Relaxed surfaces of FeSi (P213)

Miller indices refer to the conventional cell with roughly a = 4.4 Å. A slab's termination, or an adsorbate's site, needn't be the most stable one. Unless it was free, the lattice is the bulk crystal's, which may come from another functional.

A (100) slab (16 Fe and 16 Si atoms, net moment 2.3 μB), relaxed in r2SCAN with the first 16 atoms held:
32
Lattice="4.3921 0 0 0 4.4414 0 0 0 30.9318" pbc="T T F"
Fe 0.639 0.453 11.569
Si 4.112 2.617 11.631
Si 2.759 0.396 12.546
Fe 1.84 2.674 12.608
Fe 4.074 1.752 13.813
Si 0.6 4.061 13.888
Si 1.95 1.84 14.788
Fe 2.868 3.973 14.863
Fe 0.71 0.453 16.069
Si 4.183 2.617 16.131
Si 2.829 0.396 17.045
Fe 1.911 2.674 17.107
Fe 4.145 1.752 18.313
Si 0.671 4.061 18.387
Si 2.02 1.84 19.288
Fe 2.939 3.973 19.362
Fe 0.582 0.527 7.102
Si 4.058 2.721 7.14
Si 2.76 0.447 7.907
Fe 1.829 2.692 8.107
Fe 4 1.785 9.35
Si 0.538 4.076 9.376
Si 1.875 1.818 10.299
Fe 2.806 3.967 10.335
Fe 0.768 0.471 20.582
Si 4.275 2.643 20.635
Si 2.896 0.449 21.49
Fe 1.998 2.702 21.613
Fe 4.196 1.756 22.83
Si 0.758 4.039 22.997
Si 2.009 1.629 23.792
Fe 2.987 3.829 23.768

A (110) slab (32 Fe and 32 Si atoms), relaxed in r2SCAN with the first 24 atoms held:
64
Lattice="6.2463 0 0 -0.0995 8.9993 0 0 0 26.216" pbc="T T F"
Si 5.723 1.87 10.805
Si 5.673 6.37 10.805
Fe -0.007 4.058 11.445
Fe -0.057 8.558 11.445
Fe 1.639 1.805 11.652
Fe 1.589 6.304 11.652
Fe 4.066 2.862 12.344
Si 2.177 4.129 12.312
Fe 4.016 7.362 12.344
Si 2.127 8.629 12.312
Si 4.757 0.551 12.901
Si 4.708 5.051 12.901
Si 0.106 2.798 13.316
Si 0.057 7.298 13.316
Fe 0.777 0.623 13.849
Fe 0.727 5.123 13.849
Si 2.634 1.905 13.927
Si 2.585 6.404 13.927
Fe 3.151 4.093 14.567
Fe 3.101 8.592 14.567
Fe 4.797 1.84 14.775
Fe 4.747 6.339 14.775
Fe 0.977 2.897 15.467
Fe 0.928 7.397 15.467
Si 0.461 2.787 6.946
Si 0.411 7.286 6.946
Fe 0.626 0.55 7.598
Si 2.602 1.743 7.602
Fe 0.576 5.05 7.598
Si 2.552 6.242 7.602
Fe 3.053 3.96 8.299
Fe 3.003 8.46 8.299
Fe 4.861 1.798 8.414
Fe 4.811 6.298 8.414
Si 5.26 4.119 9.147
Si 5.21 8.618 9.147
Fe 0.915 2.826 9.242
Fe 0.866 7.325 9.242
Si 1.619 0.535 9.778
Si 1.57 5.035 9.778
Si 3.212 2.74 10.188
Si 3.162 7.239 10.188
Fe 3.873 0.587 10.713
Fe 3.823 5.087 10.713
Si 5.351 4.163 15.425
Si 5.301 8.663 15.425
Si 1.652 0.586 16.042
Si 1.602 5.085 16.042
Si 3.3 2.867 16.42
Si 3.25 7.367 16.42
Fe 3.928 0.678 16.9
Fe 3.878 5.177 16.9
Si 5.84 1.898 17.188
Si 5.79 6.398 17.188
Fe 0.033 4.117 17.733
Fe -0.017 8.617 17.733
Fe 1.814 1.908 17.913
Fe 1.764 6.408 17.913
Fe 4.179 2.944 18.568
Si 2.213 4.186 18.562
Fe 4.129 7.444 18.568
Si 2.163 8.685 18.562
Si 4.582 0.698 19.152
Si 4.532 5.198 19.152

A (201) slab (24 Fe and 24 Si atoms, net moment 1.2 μB), relaxed in r2SCAN with the first 16 atoms held:
48
Lattice="4.3921 0 0 -0.1415 10.0351 0 0 0 24.7975" pbc="T T F"
Fe 0.497 4.598 11.077
Si 3.9 9.534 11.053
Fe 3.862 7.195 11.243
Si 0.459 2.149 11.355
Si 2.617 3.696 11.457
Fe 1.628 8.684 11.536
Fe 2.726 1.236 11.708
Si 1.737 6.359 11.753
Si 3.971 5.499 13.044
Fe 0.568 0.563 13.068
Fe 3.933 3.16 13.235
Si 0.388 8.149 13.346
Si 2.546 9.697 13.449
Fe 1.699 4.649 13.528
Si 1.808 2.325 13.745
Fe 2.656 7.236 13.699
Fe 0.393 2.48 7.126
Si 3.923 7.605 7.073
Si 0.484 0.104 7.287
Fe 3.815 5.26 7.331
Si 2.574 1.711 7.445
Si 1.693 4.287 7.573
Fe 1.681 6.668 7.555
Fe 2.578 9.327 7.748
Si 3.971 3.468 9.081
Fe 0.46 8.61 9.092
Fe 3.927 1.145 9.254
Si 0.405 6.198 9.403
Fe 1.703 2.689 9.544
Si 2.586 7.75 9.472
Fe 2.66 5.247 9.628
Si 1.799 0.375 9.757
Si 4.01 1.447 15.025
Fe 0.504 6.562 15.076
Fe 3.877 9.149 15.249
Si 0.471 4.139 15.355
Si 2.639 5.643 15.405
Fe 1.753 0.629 15.483
Fe 2.744 3.209 15.709
Si 1.726 8.346 15.746
Fe 0.592 2.499 17.018
Si 4.069 7.518 17.149
Fe 3.922 5.185 17.249
Si 0.57 0.121 17.418
Si 2.749 1.594 17.419
Fe 1.827 6.65 17.577
Fe 2.665 9.288 17.636
Si 1.744 4.32 17.708

A (111) slab (32 Fe and 32 Si atoms), relaxed in r2SCAN with the first 28 atoms held:
64
Lattice="6.2463 0 0 -0.1691 10.8969 0 0 0 24.1516" pbc="T T F"
Fe 3.081 1.118 10.466
Fe 0.657 2.374 10.467
Fe 3.946 5.071 10.518
Fe 6.119 6.567 10.466
Fe 3.696 7.823 10.467
Fe 0.739 10.519 10.518
Si 5.265 0.68 11.218
Si 2.057 6.128 11.218
Si 2.515 3.379 11.266
Si -0.013 4.462 11.277
Si 5.554 8.828 11.266
Si 3.026 9.911 11.277
Fe 4.677 2.84 11.924
Fe 1.47 8.288 11.924
Si 1.55 1.097 12.228
Si 4.588 6.546 12.228
Fe 3.815 0.613 13.046
Fe 3.031 4.805 13.045
Fe 0.607 6.062 13.046
Fe 6.07 10.254 13.045
Fe 0.858 3.31 13.097
Fe 3.897 8.758 13.097
Si 5.673 1.618 13.845
Si 5.215 4.367 13.797
Si 2.465 7.067 13.845
Si 2.007 9.815 13.797
Si 3.145 2.701 13.856
Si -0.063 8.149 13.856
Si 1.48 4.657 7.093
Si 4.518 10.106 7.093
Fe 4.099 1.408 7.914
Fe 6.168 2.967 7.916
Fe 3.718 4.082 7.87
Fe 0.891 6.856 7.914
Fe 2.96 8.416 7.916
Fe 0.51 9.53 7.87
Si 0.036 0.735 8.586
Si 2.115 2.461 8.567
Si 5.634 5.205 8.56
Si 3.074 6.183 8.586
Si 5.154 7.91 8.567
Si 2.426 10.654 8.56
Fe 1.526 4.599 9.452
Fe 4.565 10.047 9.452
Si 4.65 2.87 9.679
Si 1.443 8.319 9.679
Fe 1.595 1.079 14.498
Fe 4.634 6.527 14.498
Si 1.471 4.782 14.747
Si 4.51 10.231 14.747
Fe 4.059 1.571 15.72
Fe 6.16 3.065 15.669
Fe 3.758 4.257 15.712
Fe 0.851 7.019 15.72
Fe 2.952 8.513 15.669
Fe 0.55 9.705 15.712
Si 2.095 2.548 16.407
Si 5.628 5.339 16.432
Si 5.134 7.997 16.407
Si 2.42 10.787 16.432
Si 0.098 0.959 16.462
Si 3.137 6.407 16.462
Fe 1.586 4.789 16.942
Fe 4.624 10.238 16.942

A (210) slab (24 Fe and 24 Si atoms, net moment 1 μB), relaxed in r2SCAN:
48
Lattice="4.4414 0 0 0 9.9522 0 0 0 27.2062" pbc="T T F"
Si 2.53 1.665 7.068
Fe 0.308 1.602 7.903
Fe 1.84 3.79 8.062
Si 1.764 9.802 8.388
Si 4.055 3.744 8.865
Si 2.67 5.946 9.085
Fe 3.979 9.51 9.218
Fe 2.638 1.972 9.462
Fe 1.734 8.004 9.818
Fe 0.486 5.559 9.863
Si 0.399 1.527 10.241
Si 1.835 3.878 10.556
Si 4.019 7.615 10.626
Si 2.616 0.075 11.007
Fe 3.986 3.512 11.363
Fe 2.699 5.935 11.421
Fe 0.456 9.52 11.809
Fe 1.77 2.031 11.981
Si 0.418 5.521 12.186
Si 1.835 7.83 12.366
Si 4.072 1.707 12.808
Si 2.628 4.12 13.062
Fe 3.966 7.532 13.227
Fe 2.682 0.01 13.346
Fe 0.461 3.663 13.86
Fe 1.745 6.093 13.979
Si 0.407 9.505 14.144
Si 1.851 1.966 14.398
Si 4.056 5.795 14.84
Si 2.638 8.104 15.021
Fe 3.991 1.642 15.225
Fe 2.676 4.105 15.397
Fe 1.766 0.161 15.843
Fe 0.478 7.69 15.786
Si 0.395 3.598 16.199
Si 1.799 6.011 16.58
Si 4.055 9.747 16.65
Si 2.62 2.146 16.965
Fe 2.707 8.066 17.343
Fe 3.955 5.621 17.388
Fe 0.417 1.701 17.744
Fe 1.759 4.115 17.988
Si 0.449 7.679 18.121
Si 1.834 9.881 18.341
Si 3.985 3.823 18.819
Fe 4.06 9.835 19.144
Fe 2.529 2.071 19.303
Si 0.309 2.008 20.138

A (221) slab (32 Fe and 32 Si atoms, net moment 0.5 μB), relaxed in r2SCAN with the first 24 atoms held:
64
Lattice="6.2463 0 0 2.9888 9.4928 0 0 0 25.7766" pbc="T T F"
Fe 0.908 1.123 10.827
Si 5.265 2.331 11.213
Fe 4.677 4.602 11.306
Fe 6.854 8.007 11.511
Si 3.195 0.744 11.723
Fe 3.031 6.798 11.85
Si 8.712 9.191 12.007
Si 1.55 3.007 12.072
Fe 7.104 5.373 12.307
Si 5.215 6.58 12.693
Fe 4.627 8.851 12.786
Fe 3.815 2.764 12.991
Si 3.145 4.993 13.203
Fe 6.239 1.554 13.331
Si 5.673 3.948 13.487
Si 7.746 7.257 13.552
Fe 4.066 0.129 13.787
Si 2.177 1.337 14.173
Fe 1.589 3.608 14.266
Fe 3.765 7.013 14.471
Si 3.095 9.242 14.683
Fe 6.189 5.804 14.811
Si 4.708 2.013 15.032
Si 5.623 8.197 14.967
Fe 3.608 4.794 7.146
Si 3.28 7.116 7.307
Fe 6.102 3.709 7.501
Si 5.568 6.025 7.563
Si 7.684 9.2 7.65
Fe 4.103 2.106 7.817
Si 2.091 3.289 8.16
Fe 7.854 5.618 8.283
Si 6.309 1.688 8.637
Fe 3.651 8.985 8.603
Si 2.591 0.662 8.924
Fe 6.148 7.819 8.86
Si 4.594 4.056 9.146
Fe 3.926 6.392 9.424
Si 8.283 7.605 9.707
Fe 4.738 0.388 9.884
Fe 6.92 3.751 10.009
Si 6.229 5.98 10.21
Fe 3.056 2.528 10.333
Si 2.513 4.932 10.526
Si 4.637 8.253 10.589
Fe 3.997 4.352 15.256
Si 2.112 5.587 15.693
Fe 7.788 7.843 15.733
Fe 0.722 1.751 15.889
Si 6.325 3.988 16.121
Fe 3.172 0.571 16.335
Si 2.597 2.891 16.531
Si 4.626 6.224 16.477
Fe 3.918 8.647 16.825
Si 5.316 0.382 17.051
Fe 4.816 2.665 17.218
Si 6.19 8.213 17.542
Fe 6.892 5.979 17.596
Fe 3.076 4.792 17.746
Si 2.603 7.117 17.875
Si 1.534 1.077 17.976
Fe 7.162 3.371 18.172
Fe 4.763 6.759 18.646
Si 5.188 4.465 18.668
